Relaxed structures: Be on AlGaSb2(110)

The contact is strained to fit the semiconductor's face, in one or more orientations, and the learned potential PET-MAD chose the terminations. DFT then relaxed each cell, with the semiconductor's middle held.

A periodic cell with two interfaces (Al28Be196Ga24Sb52), relaxed in r2SCAN:
300
Lattice="4.3582 6.1521 0 -13.0747 6.1521 0 -6.2223 -0.866 42.6125" pbc="T T T"
Sb -2.179 1.532 1.09
Ga -13.075 6.152 1.09
Ga -8.717 6.152 1.09
Ga -4.358 6.152 1.09
Ga 0 6.152 1.09
Sb -10.896 7.684 1.09
Sb -6.537 7.684 1.09
Sb -2.179 7.684 1.09
Al -6.537 3.076 3.269
Al -2.179 3.076 3.269
Sb -8.717 4.62 3.269
Sb -4.358 4.62 3.269
Sb 0 4.62 3.269
Al -10.896 9.228 3.269
Al -6.537 9.228 3.269
Sb -8.717 10.772 3.269
Sb -2.179 1.532 5.448
Ga -13.075 6.152 5.448
Ga -8.716 6.152 5.448
Ga -4.358 6.152 5.448
Ga 0 6.152 5.448
Sb -10.896 7.684 5.448
Sb -6.537 7.684 5.448
Sb -2.179 7.684 5.448
Sb -0.042 4.521 7.535
Sb -4.363 4.58 7.564
Sb -8.665 4.66 7.608
Al -10.865 9.252 7.605
Al -6.539 3.048 7.674
Al -2.225 2.99 7.68
Al -6.489 9.268 7.655
Sb -8.682 10.802 7.661
Ga -4.391 6.23 9.6
Ga -8.592 6.357 9.644
Ga -0.151 6.005 9.679
Sb -2.32 1.36 9.833
Ga -13.052 6.267 9.805
Sb -10.833 7.756 9.799
Sb -2.188 7.654 9.884
Sb -6.43 7.86 9.949
Sb -0.28 4.341 11.743
Sb -4.34 4.526 11.659
Sb -8.327 4.761 11.721
Al -11.001 9.232 12.016
Al -2.475 2.702 12.132
Al -6.448 2.856 12.235
Sb -8.774 11.048 12.15
Al -5.676 8.95 12.414
Be -1.378 0.727 13.889
Be -4.559 3.369 13.913
Be -11.432 4.222 13.921
Be -4.232 5.586 13.876
Be -7.69 5.99 13.884
Be -4.84 1.181 13.957
Be -1.046 2.953 14.013
Be -7.981 3.79 14.029
Be -0.781 5.152 13.97
Be -11.103 6.504 13.996
Be -3.915 7.81 13.952
Be -7.398 8.238 14.023
Be -10.462 10.812 14.015
Be -10.752 8.628 14.173
Be -2.949 2.059 14.518
Be -5.813 6.891 14.511
Be -6.412 2.498 14.617
Be -2.653 4.266 14.648
Be -9.564 5.134 14.588
Be 1.103 6.025 14.643
Be -2.357 6.438 14.597
Be 0.779 3.833 14.675
Be -6.109 4.718 14.675
Be -12.946 5.583 14.654
Be -9.223 7.309 14.658
Be -12.632 7.772 14.714
Be -5.495 9.102 14.714
Be -8.901 9.51 14.77
Be -4.685 2.292 15.907
Be -0.947 4.037 15.934
Be -4.383 4.482 15.892
Be -7.831 4.93 15.904
Be -11.249 5.335 15.922
Be -14.648 5.802 15.94
Be -0.639 6.224 15.892
Be -4.08 6.668 15.869
Be -7.504 7.107 15.923
Be -1.265 1.831 15.954
Be -8.112 2.7 15.962
Be -10.921 7.553 15.99
Be -7.214 9.305 15.99
Be -10.601 9.748 16.008
Be -3.14 0.96 16.578
Be -2.815 3.176 16.572
Be -6.252 3.615 16.594
Be -9.681 4.034 16.619
Be 0.915 4.932 16.617
Be -2.517 5.354 16.595
Be -5.943 5.784 16.601
Be -9.379 6.223 16.607
Be -12.787 6.682 16.634
Be -2.2 7.531 16.565
Be -5.645 7.974 16.554
Be -9.053 8.414 16.646
Be -12.472 8.871 16.618
Be -8.752 10.621 16.657
Be -4.852 1.181 17.9
Be -1.117 2.94 17.918
Be -4.535 3.38 17.893
Be -7.965 3.82 17.919
Be -11.391 4.257 17.934
Be -0.804 5.141 17.917
Be -4.23 5.576 17.905
Be -7.658 6.013 17.908
Be -11.08 6.452 17.943
Be -14.502 6.891 17.919
Be -3.915 7.767 17.892
Be -7.338 8.201 17.937
Be -10.767 8.641 17.949
Be -10.457 10.847 17.948
Be -2.99 2.062 18.547
Be -6.404 2.497 18.545
Be -2.674 4.262 18.575
Be -6.097 4.692 18.576
Be -9.523 5.128 18.577
Be -12.946 5.575 18.575
Be 1.06 6.021 18.575
Be -2.357 6.457 18.573
Be -5.784 6.887 18.573
Be -9.206 7.321 18.589
Be -12.642 7.768 18.591
Be -5.471 9.088 18.572
Be -8.895 9.529 18.603
Be -12.322 9.975 18.582
Be -4.696 2.282 19.862
Be -8.118 2.708 19.875
Be -0.964 4.036 19.882
Be -4.382 4.479 19.882
Be -7.808 4.913 19.877
Be -11.233 5.349 19.885
Be -14.66 5.793 19.879
Be -0.652 6.236 19.877
Be -4.07 6.674 19.878
Be -7.49 7.113 19.882
Be -10.92 7.555 19.885
Be -14.357 7.997 19.877
Be -7.18 9.296 19.898
Be -10.615 9.744 19.899
Be -3.15 0.966 20.55
Be -2.832 3.161 20.547
Be -6.25 3.597 20.546
Be -13.102 4.469 20.547
Be -2.517 5.357 20.546
Be -12.792 6.677 20.547
Be -9.048 8.422 20.546
Be -12.485 8.872 20.534
Be -12.17 11.066 20.54
Be -6.557 1.399 20.564
Be -9.676 4.032 20.556
Be -5.939 5.793 20.561
Be -9.361 6.234 20.557
Be -5.623 7.982 20.569
Be -1.119 2.939 21.841
Be -0.805 5.141 21.85
Be -14.513 6.891 21.84
Be -10.769 8.644 21.828
Be -4.854 1.182 21.882
Be -4.541 3.377 21.855
Be -7.961 3.814 21.86
Be -11.387 4.251 21.862
Be -4.225 5.57 21.86
Be -7.652 6.003 21.874
Be -11.078 6.441 21.857
Be -3.912 7.771 21.875
Be -7.337 8.203 21.86
Be -10.456 10.85 21.852
Be -3.298 -0.137 22.511
Be -2.985 2.059 22.508
Be -6.401 2.496 22.537
Be -9.831 2.936 22.518
Be -2.668 4.259 22.518
Be -6.094 4.693 22.53
Be -9.524 5.134 22.525
Be -12.949 5.575 22.485
Be -2.36 6.454 22.527
Be -5.78 6.887 22.543
Be -9.206 7.322 22.497
Be -12.637 7.762 22.479
Be -8.901 9.53 22.503
Be -12.326 9.966 22.489
Be -8.116 2.726 23.839
Be -0.954 4.051 23.821
Be -4.383 4.475 23.838
Be -7.809 4.9 23.828
Be -11.245 5.335 23.821
Be -14.655 5.794 23.792
Be -0.65 6.223 23.846
Be -10.919 7.533 23.786
Be -14.342 7.989 23.806
Be -7.186 9.3 23.822
Be -10.621 9.736 23.781
Be -4.68 2.289 23.857
Be -4.066 6.648 23.873
Be -7.51 7.093 23.881
Be -12.787 6.667 24.444
Be -9.082 8.426 24.448
Be -12.469 8.864 24.431
Be -3.133 0.94 24.486
Be -6.551 1.407 24.525
Be -2.813 3.154 24.5
Be -6.246 3.597 24.538
Be -9.696 4.045 24.527
Be -13.113 4.449 24.5
Be -2.506 5.343 24.538
Be -9.371 6.224 24.511
Be -5.619 7.972 24.479
Be -12.161 11.071 24.482
Be -5.948 5.786 24.569
Be -14.812 4.7 25.746
Be -14.496 6.897 25.718
Be -7.362 8.213 25.715
Be -10.769 8.614 25.667
Be -8.278 1.611 25.814
Be -4.522 3.38 25.794
Be -7.977 3.834 25.755
Be -11.429 4.257 25.83
Be -0.764 5.144 25.783
Be -4.222 5.55 25.833
Be -11.086 6.422 25.79
Be -14.165 9.099 25.766
Be -4.817 1.171 25.924
Be -7.679 6.006 25.918
Be -12.62 7.738 26.266
Be -2.913 2.068 26.424
Be -9.848 2.909 26.413
Be -12.966 5.611 26.433
Be -9.263 7.35 26.412
Be -12.324 9.927 26.411
Be -6.428 2.484 26.526
Be -2.651 4.267 26.464
Be -2.346 6.448 26.476
Be -5.781 6.926 26.484
Be -8.939 9.494 26.51
Be -6.099 4.701 26.563
Be -9.551 5.107 26.561
Be -16.318 5.994 26.554
Al -7.523 8.07 28.014
Al -8.31 1.962 28.2
Al -4.338 1.83 28.31
Sb -10.639 10.25 28.251
Al -12.862 8.38 28.415
Sb -2.147 3.466 28.695
Sb -10.171 3.881 28.72
Sb -6.203 3.651 28.778
Sb -8.274 6.999 30.473
Sb -4.192 0.499 30.612
Ga -14.915 5.432 30.637
Sb -4.046 6.784 30.555
Sb -12.683 6.905 30.63
Ga -2.014 5.13 30.765
Ga -6.247 5.357 30.839
Ga -10.44 5.504 30.785
Al -8.402 2.208 32.742
Al -8.332 8.449 32.734
Al -4.099 2.116 32.774
Sb -10.514 3.838 32.844
Al -12.728 8.391 32.832
Sb -10.546 9.945 32.758
Sb -1.913 3.646 32.911
Sb -6.223 3.729 32.893
Sb -8.378 6.874 34.936
Ga -14.926 5.284 34.975
Ga -10.545 5.324 35.027
Ga -6.226 5.307 35.021
Ga -1.893 5.272 35.006
Sb -17.135 6.782 34.988
Sb -12.739 6.824 34.991
Sb -4.048 6.833 34.957
Al -8.401 2.21 37.165
Al -4.043 2.21 37.165
Sb -14.939 3.754 37.165
Sb -10.581 3.754 37.165
Sb -6.222 3.754 37.165
Al -12.76 8.362 37.165
Al -8.401 8.362 37.165
Sb -14.939 9.906 37.165
Sb -8.401 0.666 39.344
Ga -14.939 5.286 39.344
Ga -10.581 5.286 39.344
Ga -6.222 5.286 39.344
Ga -1.864 5.286 39.344
Sb -17.118 6.818 39.344
Sb -12.76 6.818 39.344
Sb -8.401 6.818 39.344
Al -8.401 2.21 41.523
Al -4.043 2.21 41.523
Sb -14.939 3.754 41.523
Sb -10.581 3.754 41.523
Sb -6.222 3.754 41.523
Al -12.76 8.362 41.523
Al -8.401 8.362 41.523
Sb -14.939 9.906 41.523
